Relaxed structures from a DFT study of interstitial H next to interstitial H in GaN (P63mc)

They can include metastable forms and reference structures, such as a clean host or a free molecule. Learned potentials proposed many of the starting structures, and made any amorphous part.

A periodic cell (Ga78H2N78, charge +2), relaxed in HSE06:
158
Lattice="11.1469 -2.7582 5.178 -1.5924 -8.2745 10.356 6.3697 -5.5163 -10.356" pbc="T T T"
N 7.963 -6.427 -8.408
Ga 6.384 -7.355 -7.753
N 9.554 -7.356 -5.823
N 6.377 -7.339 -5.813
N 12.745 -7.35 -5.819
N 4.773 -4.6 -5.787
Ga 6.403 -9.169 -5.204
Ga 4.777 -6.439 -5.166
Ga 7.972 -6.439 -5.165
Ga 11.137 -6.438 -5.187
N 6.402 -9.168 -3.257
N 9.559 -9.191 -3.233
N 12.742 -9.191 -3.227
N 15.927 -9.202 -3.189
N 4.776 -6.444 -3.218
N 7.97 -6.436 -3.222
N 11.147 -6.443 -3.236
N 3.183 -3.687 -3.219
N 6.364 -3.682 -3.223
Ga 4.781 -9.97 -2.683
Ga 7.975 -10.107 -2.598
Ga 11.147 -10.109 -2.594
Ga 14.319 -10.115 -2.578
Ga 9.557 -7.357 -2.588
Ga 12.722 -7.361 -2.573
Ga 6.38 -7.337 -2.586
Ga 4.774 -4.604 -2.587
Ga 7.953 -4.603 -2.604
Ga 15.88 -7.38 -2.537
Ga 4.724 -11.983 -0.884
N 6.371 -12.895 -0.711
N 4.757 -10.102 -0.711
N 7.938 -4.62 -0.654
N 11.168 -4.625 -0.663
N 7.949 -10.12 -0.647
N 11.138 -10.106 -0.64
N 14.328 -10.103 -0.635
N 3.183 -7.365 -0.638
N 6.359 -7.376 -0.636
N 9.549 -7.359 -0.636
N 12.739 -7.359 -0.628
N 4.775 -4.603 -0.637
N 3.17 -1.837 -0.639
Ga 9.554 -3.787 -0.084
Ga 7.943 -11.947 -0.003
Ga 11.123 -11.932 0
Ga 14.311 -11.932 -0.026
Ga 6.363 -9.214 -0.003
Ga 9.545 -9.196 0
Ga 12.73 -9.194 0.005
Ga 7.95 -6.46 0
Ga 11.147 -6.459 0.004
Ga 4.775 -6.441 -0.003
Ga 14.328 -6.439 0.012
Ga 3.185 -3.681 -0.005
Ga 6.359 -3.684 -0.006
Ga 1.583 -0.926 0
H 4.855 -11.909 1.161
N 9.553 -14.707 1.95
N 7.951 -11.955 1.948
N 14.302 -11.93 1.921
N 3.193 -9.2 1.947
N 6.361 -9.203 1.948
N 1.598 -6.436 1.948
N 4.784 -6.436 1.948
N 3.192 -3.676 1.945
N 6.377 -3.674 1.947
N 9.557 -3.719 1.897
N 11.141 -11.95 1.953
N 9.543 -9.199 1.953
N 12.726 -9.19 1.955
N 7.962 -6.439 1.953
N 11.14 -6.437 1.955
N 4.779 -11.952 2.164
Ga 9.552 -12.869 2.589
Ga 12.731 -12.86 2.585
Ga 7.957 -10.116 2.596
Ga 11.137 -10.109 2.592
Ga 14.317 -10.091 2.59
Ga 3.193 -7.351 2.575
Ga 6.371 -7.358 2.586
Ga 9.551 -7.362 2.592
Ga 12.734 -7.356 2.591
Ga 1.603 -4.595 2.573
Ga 4.779 -4.598 2.582
Ga 7.95 -4.608 2.584
Ga 11.151 -4.607 2.586
Ga 3.187 -1.844 2.582
Ga 6.355 -1.843 2.583
Ga 6.419 -12.899 2.651
Ga 4.779 -10.059 2.651
N 9.552 -12.868 4.546
N 12.736 -12.873 4.537
N 1.605 -10.116 4.545
N 11.143 -10.108 4.547
N 3.202 -7.359 4.525
N 6.375 -7.362 4.543
N 9.557 -7.358 4.548
N 12.742 -7.358 4.541
N 1.604 -4.592 4.524
N 4.787 -4.594 4.533
N 7.969 -4.594 4.538
N 11.143 -4.599 4.538
N 14.239 -15.682 4.632
N 6.384 -12.871 4.582
N 4.783 -10.103 4.582
N 7.963 -10.113 4.554
Ga 1.635 -6.424 5.146
Ga 4.777 -11.954 5.19
Ga 14.324 -11.955 5.177
Ga 7.971 -11.943 5.202
Ga 11.14 -11.941 5.172
Ga 3.184 -9.185 5.189
Ga 6.381 -9.192 5.201
Ga 9.552 -9.193 5.187
Ga 12.741 -9.195 5.173
Ga 4.786 -6.432 5.165
Ga 7.961 -6.442 5.17
Ga 11.155 -6.449 5.174
Ga 3.197 -3.675 5.17
Ga 6.37 -3.677 5.179
Ga 12.662 -14.658 5.254
Ga 9.561 -3.769 5.253
N 11.158 -11.954 7.127
N 3.178 -9.188 7.135
N 1.634 -6.423 7.096
N 4.783 -6.429 7.117
N 7.968 -6.429 7.125
N 11.154 -6.428 7.128
N 12.73 -14.706 7.169
N 7.968 -11.942 7.167
N 6.379 -9.196 7.166
N 9.555 -9.193 7.162
Ga 9.57 -12.885 7.744
Ga 4.763 -10.121 7.75
Ga 11.164 -10.117 7.749
Ga 0.128 -7.423 7.672
Ga 6.37 -7.337 7.744
Ga 12.748 -12.862 7.782
Ga 1.603 -10.134 7.768
Ga 7.968 -10.109 7.787
Ga 3.211 -7.352 7.766
Ga 9.561 -7.337 7.75
N 4.745 -10.122 9.699
N 11.175 -10.121 9.721
N 3.168 -7.35 9.718
N 6.352 -7.323 9.693
N 9.562 -7.326 9.722
N 7.972 -10.107 9.85
Ga 11.155 -11.978 10.33
Ga 6.275 -9.139 10.271
Ga 9.638 -9.146 10.267
Ga 3.161 -9.19 10.353
Ga 7.957 -10.115 12.202
N 11.15 -11.988 12.277
N 6.334 -9.17 12.252
N 9.596 -9.17 12.4
H 7.404 -10.432 14.126

A periodic cell (Ga78H2N78), relaxed in HSE06:
158
Lattice="11.1469 -2.7582 5.178 -1.5924 -8.2745 10.356 6.3697 -5.5163 -10.356" pbc="T T T"
N 7.962 -6.435 -8.404
Ga 6.372 -7.353 -7.767
N 6.371 -7.353 -5.814
N 9.554 -7.355 -5.814
N 12.738 -7.355 -5.816
N 4.776 -4.595 -5.817
Ga 6.374 -9.191 -5.178
Ga 4.78 -6.432 -5.178
Ga 7.963 -6.436 -5.177
Ga 11.147 -6.436 -5.18
N 6.366 -9.19 -3.225
N 9.551 -9.191 -3.225
N 12.744 -9.19 -3.226
N 15.929 -9.189 -3.226
N 4.775 -6.439 -3.225
N 7.962 -6.441 -3.225
N 11.147 -6.437 -3.226
N 3.182 -3.683 -3.226
N 6.369 -3.706 -3.234
Ga 4.778 -10.113 -2.585
Ga 7.956 -10.103 -2.587
Ga 11.148 -10.106 -2.595
Ga 14.338 -10.103 -2.588
Ga 6.368 -7.354 -2.588
Ga 9.555 -7.355 -2.589
Ga 12.74 -7.353 -2.59
Ga 15.923 -7.352 -2.591
Ga 4.771 -4.606 -2.587
Ga 7.967 -4.607 -2.588
N 6.361 -12.87 -0.636
N 4.776 -10.113 -0.633
N 7.957 -10.107 -0.635
N 11.148 -10.106 -0.639
N 14.337 -10.107 -0.635
N 3.183 -7.356 -0.633
N 6.368 -7.353 -0.635
N 9.556 -7.356 -0.636
N 12.74 -7.354 -0.637
N 4.774 -4.604 -0.635
N 7.965 -4.604 -0.635
N 11.147 -4.599 -0.638
N 3.177 -1.842 -0.64
Ga 4.771 -11.951 0.002
Ga 7.943 -11.942 0.014
Ga 11.147 -11.935 0.006
Ga 14.35 -11.942 0.015
Ga 6.366 -9.19 0.003
Ga 9.553 -9.193 -0.001
Ga 12.742 -9.192 -0.001
Ga 4.774 -6.439 0.003
Ga 7.964 -6.44 0.001
Ga 11.148 -6.437 -0.002
Ga 14.331 -6.435 -0.002
Ga 3.183 -3.681 -0.002
Ga 6.369 -3.699 0.014
Ga 9.555 -3.681 -0.002
Ga 1.588 -0.918 -0.001
N 9.552 -14.711 1.955
N 4.776 -11.951 1.954
N 11.145 -11.951 1.955
N 7.955 -11.949 1.962
N 14.336 -11.949 1.964
N 3.184 -9.194 1.953
N 6.368 -9.192 1.955
N 9.554 -9.195 1.951
N 12.738 -9.196 1.953
N 1.593 -6.435 1.953
N 4.776 -6.437 1.955
N 7.963 -6.438 1.954
N 11.146 -6.437 1.952
N 3.186 -3.677 1.951
N 6.37 -3.685 1.962
N 9.552 -3.678 1.952
Ga 6.366 -12.871 2.591
Ga 9.551 -12.87 2.587
Ga 12.74 -12.871 2.587
Ga 4.776 -10.112 2.589
Ga 7.962 -10.111 2.591
Ga 11.146 -10.112 2.59
Ga 14.33 -10.112 2.593
Ga 3.184 -7.356 2.589
Ga 6.37 -7.354 2.59
Ga 9.555 -7.357 2.587
Ga 12.737 -7.357 2.588
Ga 1.596 -4.596 2.587
Ga 4.775 -4.598 2.591
Ga 7.963 -4.599 2.591
Ga 11.143 -4.598 2.588
Ga 3.182 -1.84 2.59
Ga 6.368 -1.842 2.586
N 14.329 -15.629 4.542
N 6.371 -12.873 4.542
N 9.555 -12.872 4.54
N 12.738 -12.872 4.54
N 1.588 -10.115 4.536
N 4.778 -10.114 4.542
N 7.967 -10.114 4.539
N 11.148 -10.113 4.542
N 3.183 -7.354 4.542
N 6.372 -7.353 4.543
N 9.558 -7.356 4.539
N 12.738 -7.357 4.541
N 1.595 -4.594 4.539
N 4.777 -4.592 4.539
N 7.964 -4.595 4.542
N 11.145 -4.597 4.541
Ga 12.736 -14.71 5.175
Ga 4.777 -11.956 5.17
Ga 7.963 -11.953 5.176
Ga 11.146 -11.953 5.175
Ga 14.329 -11.953 5.178
Ga 3.179 -9.196 5.173
Ga 6.374 -9.196 5.175
Ga 9.556 -9.194 5.177
Ga 12.738 -9.194 5.179
Ga 1.588 -6.433 5.168
Ga 4.777 -6.431 5.175
Ga 7.968 -6.434 5.17
Ga 11.148 -6.435 5.176
Ga 3.186 -3.677 5.178
Ga 6.37 -3.677 5.176
Ga 9.555 -3.676 5.178
N 12.739 -14.709 7.128
N 7.964 -11.958 7.13
N 11.146 -11.952 7.128
N 3.165 -9.205 7.117
N 6.388 -9.205 7.118
N 9.56 -9.192 7.13
N 1.566 -6.421 7.121
N 4.777 -6.415 7.118
N 7.988 -6.421 7.122
N 11.153 -6.433 7.129
Ga 9.556 -12.874 7.765
Ga 12.737 -12.872 7.763
Ga 4.776 -10.162 7.754
Ga 1.584 -10.117 7.76
Ga 7.969 -10.118 7.761
Ga 11.149 -10.114 7.764
Ga -0.013 -7.355 7.767
Ga 9.567 -7.354 7.768
Ga 3.141 -7.33 7.753
Ga 6.413 -7.33 7.754
H 4.777 -8.274 8.207
H 4.776 -8.275 8.937
N 4.777 -10.152 9.738
N 7.969 -10.118 9.717
N 11.146 -10.114 9.717
N 9.563 -7.353 9.721
N 3.151 -7.336 9.738
N 6.404 -7.336 9.738
Ga 11.146 -11.953 10.354
Ga 3.168 -9.203 10.362
Ga 6.384 -9.203 10.362
Ga 9.556 -9.193 10.355
N 11.139 -11.951 12.307
N 6.368 -9.195 12.311
N 9.547 -9.192 12.308
Ga 7.96 -10.115 12.946

A periodic cell (Ga78H2N78, charge +2), relaxed in DD-r2SCAN (18.4% exact exchange):
158
Lattice="11.0986 -2.7462 5.1569 -1.5855 -8.2385 10.3138 6.342 -5.4924 -10.3138" pbc="T T T"
N 7.927 -6.4 -8.372
Ga 6.355 -7.323 -7.719
N 6.348 -7.307 -5.787
N 9.511 -7.324 -5.798
N 12.688 -7.318 -5.794
N 4.751 -4.581 -5.763
Ga 6.373 -9.129 -5.18
Ga 11.087 -6.41 -5.163
Ga 4.755 -6.412 -5.143
Ga 7.936 -6.411 -5.142
N 9.516 -9.151 -3.218
N 12.685 -9.151 -3.212
N 15.856 -9.163 -3.174
N 6.372 -9.129 -3.241
N 4.754 -6.416 -3.204
N 7.934 -6.408 -3.207
N 11.097 -6.415 -3.221
N 3.168 -3.671 -3.205
N 6.335 -3.666 -3.208
Ga 4.759 -9.927 -2.669
Ga 7.94 -10.063 -2.585
Ga 11.097 -10.065 -2.581
Ga 14.255 -10.072 -2.565
Ga 6.351 -7.306 -2.573
Ga 9.514 -7.326 -2.575
Ga 12.666 -7.33 -2.56
Ga 4.752 -4.584 -2.575
Ga 7.916 -4.583 -2.591
Ga 15.81 -7.349 -2.526
Ga 4.703 -11.932 -0.877
N 6.343 -12.839 -0.706
N 4.735 -10.058 -0.705
N 11.118 -4.605 -0.658
N 7.913 -10.077 -0.642
N 11.088 -10.062 -0.636
N 14.264 -10.059 -0.63
N 3.167 -7.333 -0.634
N 6.33 -7.345 -0.632
N 9.506 -7.327 -0.632
N 12.683 -7.328 -0.624
N 4.752 -4.583 -0.633
N 7.901 -4.6 -0.65
N 3.155 -1.83 -0.635
Ga 9.511 -3.771 -0.081
Ga 7.908 -11.895 -0.001
Ga 11.074 -11.881 0.002
Ga 14.248 -11.88 -0.023
Ga 6.333 -9.174 0
Ga 9.502 -9.157 0.002
Ga 12.673 -9.155 0.007
Ga 4.753 -6.414 -0.001
Ga 7.913 -6.432 0.002
Ga 11.097 -6.432 0.007
Ga 14.264 -6.412 0.014
Ga 3.17 -3.665 -0.002
Ga 6.33 -3.669 -0.003
Ga 1.575 -0.922 0.003
H 4.834 -11.854 1.154
N 9.51 -14.643 1.943
N 7.915 -11.903 1.942
N 11.091 -11.898 1.947
N 14.238 -11.879 1.916
N 3.178 -9.16 1.941
N 6.332 -9.164 1.942
N 9.5 -9.159 1.947
N 12.669 -9.151 1.949
N 1.59 -6.408 1.942
N 4.762 -6.409 1.942
N 7.925 -6.412 1.947
N 11.09 -6.41 1.95
N 3.176 -3.661 1.938
N 6.348 -3.658 1.941
N 9.513 -3.703 1.891
N 4.756 -11.901 2.153
Ga 6.389 -12.843 2.641
Ga 9.509 -12.813 2.581
Ga 12.673 -12.804 2.577
Ga 7.921 -10.072 2.588
Ga 11.086 -10.065 2.584
Ga 4.756 -10.015 2.642
Ga 14.253 -10.048 2.581
Ga 3.178 -7.32 2.567
Ga 6.341 -7.327 2.579
Ga 9.508 -7.331 2.584
Ga 12.677 -7.324 2.583
Ga 1.595 -4.575 2.565
Ga 4.757 -4.578 2.573
Ga 7.914 -4.589 2.576
Ga 11.101 -4.589 2.579
Ga 3.172 -1.837 2.574
Ga 6.325 -1.835 2.575
N 9.509 -12.812 4.53
N 12.68 -12.817 4.52
N 1.597 -10.073 4.528
N 7.927 -10.069 4.537
N 11.093 -10.064 4.531
N 3.187 -7.328 4.508
N 6.346 -7.33 4.526
N 9.514 -7.326 4.532
N 12.685 -7.327 4.524
N 1.596 -4.572 4.508
N 4.765 -4.574 4.517
N 7.933 -4.575 4.522
N 11.094 -4.579 4.522
N 14.177 -15.614 4.614
N 6.355 -12.815 4.564
N 4.761 -10.059 4.565
Ga 1.626 -6.396 5.128
Ga 4.764 -6.404 5.147
Ga 12.606 -14.595 5.234
Ga 4.755 -11.902 5.17
Ga 7.934 -11.891 5.183
Ga 11.09 -11.889 5.154
Ga 14.26 -11.904 5.159
Ga 6.351 -9.152 5.183
Ga 9.509 -9.154 5.169
Ga 12.684 -9.156 5.154
Ga 3.169 -9.146 5.17
Ga 7.925 -6.415 5.152
Ga 11.105 -6.422 5.156
Ga 9.519 -3.753 5.233
Ga 3.181 -3.659 5.152
Ga 6.341 -3.661 5.16
N 12.673 -14.642 7.141
N 7.932 -11.89 7.14
N 11.108 -11.902 7.1
N 6.349 -9.157 7.139
N 9.512 -9.153 7.135
N 3.162 -9.149 7.108
N 1.625 -6.395 7.069
N 4.761 -6.401 7.09
N 7.932 -6.402 7.099
N 11.104 -6.401 7.101
Ga 0.126 -7.391 7.643
Ga 9.527 -12.83 7.715
Ga 1.594 -10.091 7.738
Ga 4.741 -10.078 7.721
Ga 11.114 -10.073 7.721
Ga 3.196 -7.32 7.737
Ga 6.34 -7.305 7.715
Ga 9.518 -7.305 7.722
Ga 12.691 -12.806 7.753
Ga 7.932 -10.066 7.76
N 4.723 -10.079 9.662
N 11.125 -10.077 9.684
N 3.153 -7.319 9.681
N 6.323 -7.291 9.656
N 9.518 -7.295 9.685
N 7.935 -10.063 9.813
Ga 6.246 -9.1 10.232
Ga 9.595 -9.106 10.232
Ga 11.106 -11.926 10.29
Ga 3.146 -9.15 10.313
N 11.1 -11.937 12.229
Ga 7.92 -10.072 12.157
N 6.305 -9.13 12.204
N 9.553 -9.131 12.351
H 7.367 -10.391 14.072

A periodic cell (Ga78H2N78), relaxed in DD-r2SCAN (18.4% exact exchange):
158
Lattice="11.0986 -2.7462 5.1569 -1.5855 -8.2385 10.3138 6.342 -5.4924 -10.3138" pbc="T T T"
N 7.928 -6.406 -8.37
Ga 6.344 -7.321 -7.736
N 6.343 -7.321 -5.791
N 9.513 -7.323 -5.79
N 12.683 -7.323 -5.793
N 4.755 -4.575 -5.793
Ga 6.347 -9.151 -5.156
Ga 4.759 -6.404 -5.157
Ga 7.928 -6.408 -5.156
Ga 11.098 -6.408 -5.159
N 6.338 -9.15 -3.212
N 9.509 -9.151 -3.212
N 12.689 -9.15 -3.213
N 15.86 -9.149 -3.213
N 4.754 -6.411 -3.212
N 7.927 -6.413 -3.212
N 11.099 -6.409 -3.214
N 3.167 -3.667 -3.213
N 6.341 -3.69 -3.221
Ga 4.757 -10.069 -2.574
Ga 7.922 -10.059 -2.576
Ga 11.099 -10.061 -2.584
Ga 14.276 -10.059 -2.577
Ga 6.34 -7.322 -2.577
Ga 9.514 -7.323 -2.579
Ga 12.685 -7.321 -2.58
Ga 15.854 -7.32 -2.58
Ga 4.75 -4.586 -2.577
Ga 7.933 -4.586 -2.577
N 6.333 -12.814 -0.633
N 4.755 -10.069 -0.63
N 7.922 -10.063 -0.632
N 11.099 -10.062 -0.637
N 14.275 -10.063 -0.633
N 3.169 -7.324 -0.631
N 6.34 -7.322 -0.632
N 9.514 -7.324 -0.634
N 12.684 -7.323 -0.635
N 4.753 -4.584 -0.633
N 7.93 -4.584 -0.633
N 11.099 -4.579 -0.635
N 3.162 -1.834 -0.637
Ga 4.75 -11.899 0.002
Ga 7.908 -11.89 0.014
Ga 11.098 -11.883 0.007
Ga 14.288 -11.89 0.015
Ga 6.338 -9.15 0.003
Ga 9.511 -9.153 -0.001
Ga 12.686 -9.152 -0.001
Ga 4.753 -6.411 0.003
Ga 7.929 -6.412 0.001
Ga 11.099 -6.409 -0.001
Ga 14.268 -6.407 -0.002
Ga 3.169 -3.664 -0.002
Ga 6.342 -3.683 0.014
Ga 9.514 -3.665 -0.001
Ga 1.581 -0.914 -0.001
N 9.51 -14.648 1.947
N 4.755 -11.899 1.946
N 11.097 -11.899 1.947
N 3.17 -9.154 1.945
N 6.341 -9.152 1.947
N 9.513 -9.155 1.943
N 12.683 -9.156 1.945
N 1.586 -6.407 1.945
N 4.755 -6.409 1.947
N 7.928 -6.41 1.945
N 11.098 -6.409 1.943
N 3.172 -3.661 1.943
N 9.51 -3.662 1.944
N 7.92 -11.897 1.954
N 14.273 -11.897 1.956
N 6.342 -3.669 1.954
Ga 6.339 -12.816 2.581
Ga 9.509 -12.814 2.576
Ga 12.685 -12.815 2.577
Ga 4.756 -10.068 2.579
Ga 7.927 -10.067 2.58
Ga 11.097 -10.068 2.58
Ga 14.268 -10.069 2.583
Ga 3.17 -7.324 2.579
Ga 6.342 -7.322 2.58
Ga 9.514 -7.325 2.576
Ga 12.681 -7.326 2.578
Ga 1.589 -4.576 2.576
Ga 4.754 -4.578 2.58
Ga 7.928 -4.579 2.581
Ga 11.095 -4.578 2.577
Ga 3.168 -1.832 2.58
Ga 6.34 -1.834 2.576
N 14.267 -15.561 4.523
N 6.343 -12.817 4.524
N 9.513 -12.816 4.521
N 12.683 -12.816 4.522
N 1.58 -10.071 4.517
N 4.757 -10.07 4.523
N 7.932 -10.07 4.52
N 11.099 -10.069 4.524
N 3.169 -7.322 4.523
N 6.344 -7.321 4.524
N 9.516 -7.324 4.52
N 12.683 -7.325 4.522
N 1.588 -4.574 4.521
N 4.756 -4.572 4.52
N 7.929 -4.575 4.523
N 11.096 -4.577 4.522
Ga 4.756 -11.904 5.149
Ga 1.581 -6.405 5.148
Ga 7.933 -6.406 5.149
Ga 12.681 -14.646 5.155
Ga 7.928 -11.901 5.155
Ga 11.097 -11.901 5.154
Ga 14.267 -11.901 5.157
Ga 3.165 -9.157 5.152
Ga 6.347 -9.156 5.153
Ga 9.514 -9.154 5.156
Ga 12.683 -9.154 5.158
Ga 4.756 -6.402 5.153
Ga 11.099 -6.407 5.155
Ga 3.172 -3.661 5.157
Ga 6.342 -3.661 5.155
Ga 9.513 -3.661 5.157
N 12.683 -14.646 7.099
N 7.929 -11.906 7.1
N 11.097 -11.9 7.099
N 3.15 -9.165 7.087
N 6.361 -9.165 7.088
N 9.519 -9.152 7.101
N 1.559 -6.393 7.092
N 4.756 -6.386 7.088
N 7.953 -6.394 7.093
N 11.105 -6.405 7.1
Ga 9.515 -12.818 7.734
Ga 12.682 -12.816 7.732
Ga 1.576 -10.073 7.729
Ga 4.755 -10.117 7.722
Ga 7.935 -10.074 7.729
Ga 11.1 -10.071 7.733
Ga -0.013 -7.323 7.736
Ga 3.127 -7.298 7.722
Ga 6.385 -7.299 7.723
Ga 9.526 -7.322 7.737
H 4.756 -8.238 8.17
H 4.755 -8.239 8.891
N 4.756 -10.108 9.698
N 7.934 -10.074 9.677
N 11.098 -10.07 9.677
N 3.136 -7.304 9.698
N 6.376 -7.304 9.699
N 9.521 -7.321 9.681
Ga 11.097 -11.901 10.312
Ga 3.154 -9.163 10.32
Ga 6.357 -9.164 10.321
Ga 9.515 -9.153 10.313
N 11.09 -11.899 12.257
N 6.34 -9.155 12.261
N 9.505 -9.152 12.258
Ga 7.925 -10.071 12.894

A periodic cell (Ga78H2N78, charge +2), relaxed in r2SCAN:
158
Lattice="11.1433 -2.7573 5.1844 -1.5919 -8.2718 10.3687 6.3676 -5.5145 -10.3687" pbc="T T T"
N 7.959 -6.426 -8.417
Ga 6.381 -7.353 -7.759
N 9.549 -7.354 -5.829
N 6.373 -7.337 -5.818
N 12.739 -7.348 -5.825
N 4.77 -4.6 -5.794
Ga 6.398 -9.167 -5.207
Ga 4.774 -6.438 -5.169
Ga 7.968 -6.437 -5.169
Ga 11.131 -6.436 -5.19
N 6.398 -9.166 -3.259
N 9.554 -9.189 -3.236
N 12.736 -9.188 -3.23
N 15.92 -9.201 -3.191
N 4.773 -6.442 -3.222
N 7.965 -6.434 -3.225
N 11.141 -6.441 -3.239
N 3.18 -3.686 -3.223
N 6.36 -3.681 -3.227
Ga 4.778 -9.969 -2.683
Ga 7.971 -10.104 -2.598
Ga 11.141 -10.106 -2.594
Ga 14.312 -10.113 -2.578
Ga 9.552 -7.355 -2.588
Ga 12.716 -7.36 -2.572
Ga 6.376 -7.335 -2.586
Ga 4.772 -4.602 -2.587
Ga 7.948 -4.601 -2.605
Ga 15.872 -7.379 -2.538
Ga 4.726 -11.977 -0.864
N 6.372 -12.893 -0.709
N 4.755 -10.095 -0.709
N 7.933 -4.619 -0.655
N 11.162 -4.623 -0.662
N 7.946 -10.117 -0.647
N 11.133 -10.103 -0.64
N 14.321 -10.1 -0.634
N 3.18 -7.362 -0.638
N 6.356 -7.374 -0.636
N 9.545 -7.357 -0.636
N 12.733 -7.357 -0.628
N 4.772 -4.601 -0.637
N 3.169 -1.838 -0.639
Ga 9.549 -3.783 -0.082
Ga 7.942 -11.943 0
Ga 11.119 -11.93 0.003
Ga 14.305 -11.929 -0.022
Ga 6.361 -9.21 0.001
Ga 9.541 -9.193 0.003
Ga 12.725 -9.192 0.008
Ga 7.946 -6.457 0.003
Ga 11.141 -6.457 0.008
Ga 4.772 -6.439 0
Ga 14.321 -6.437 0.015
Ga 3.183 -3.68 -0.001
Ga 6.356 -3.683 -0.002
Ga 1.582 -0.928 0.004
H 4.847 -11.905 1.16
N 14.295 -11.927 1.925
N 3.189 -3.676 1.948
N 9.552 -3.719 1.9
N 9.549 -14.702 1.953
N 7.948 -11.951 1.951
N 11.137 -11.946 1.956
N 3.19 -9.197 1.951
N 6.358 -9.2 1.951
N 9.539 -9.196 1.956
N 12.721 -9.188 1.958
N 1.596 -6.434 1.951
N 4.781 -6.434 1.951
N 7.958 -6.437 1.956
N 11.135 -6.435 1.959
N 6.373 -3.673 1.951
N 4.775 -11.949 2.167
Ga 9.548 -12.865 2.596
Ga 12.725 -12.855 2.592
Ga 7.953 -10.112 2.602
Ga 11.132 -10.105 2.598
Ga 14.311 -10.088 2.596
Ga 6.367 -7.355 2.593
Ga 9.547 -7.36 2.598
Ga 12.729 -7.353 2.597
Ga 3.19 -7.349 2.582
Ga 1.601 -4.594 2.58
Ga 4.776 -4.597 2.589
Ga 7.946 -4.607 2.591
Ga 11.146 -4.607 2.593
Ga 3.185 -1.844 2.589
Ga 6.351 -1.843 2.59
Ga 6.416 -12.895 2.655
Ga 4.775 -10.055 2.656
N 12.731 -12.869 4.543
N 3.199 -7.357 4.532
N 6.371 -7.36 4.549
N 12.737 -7.356 4.547
N 1.602 -4.591 4.531
N 4.784 -4.593 4.54
N 7.965 -4.593 4.545
N 11.139 -4.598 4.545
N 14.235 -15.677 4.647
N 6.38 -12.868 4.586
N 9.547 -12.864 4.552
N 1.603 -10.113 4.552
N 4.779 -10.1 4.587
N 7.958 -10.11 4.559
N 11.138 -10.105 4.553
N 9.552 -7.356 4.554
Ga 4.774 -11.95 5.198
Ga 14.316 -11.951 5.187
Ga 7.966 -11.94 5.21
Ga 11.134 -11.937 5.182
Ga 3.182 -9.183 5.199
Ga 6.377 -9.189 5.209
Ga 9.547 -9.191 5.195
Ga 12.735 -9.193 5.183
Ga 1.632 -6.422 5.156
Ga 4.782 -6.431 5.175
Ga 7.957 -6.441 5.18
Ga 11.15 -6.449 5.184
Ga 3.194 -3.674 5.18
Ga 6.366 -3.676 5.189
Ga 12.655 -14.653 5.265
Ga 9.557 -3.77 5.264
N 11.152 -11.95 7.136
N 3.175 -9.186 7.144
N 1.632 -6.421 7.106
N 4.78 -6.427 7.127
N 7.963 -6.428 7.135
N 11.149 -6.427 7.137
N 12.723 -14.701 7.179
N 7.963 -11.939 7.174
N 6.374 -9.194 7.173
N 9.55 -9.19 7.168
Ga 0.125 -7.42 7.684
Ga 9.564 -12.881 7.757
Ga 12.742 -12.857 7.795
Ga 1.601 -10.131 7.781
Ga 4.76 -10.118 7.762
Ga 7.964 -10.106 7.799
Ga 11.158 -10.114 7.762
Ga 3.209 -7.35 7.779
Ga 6.366 -7.336 7.756
Ga 9.556 -7.336 7.763
N 4.742 -10.12 9.712
N 11.17 -10.118 9.733
N 3.166 -7.349 9.731
N 6.348 -7.321 9.706
N 9.556 -7.324 9.734
N 7.966 -10.105 9.854
Ga 11.15 -11.974 10.346
Ga 6.274 -9.139 10.286
Ga 9.631 -9.145 10.285
Ga 3.16 -9.188 10.369
Ga 7.953 -10.112 12.236
N 11.145 -11.985 12.294
N 6.33 -9.166 12.268
N 9.594 -9.166 12.411
H 7.409 -10.425 14.146
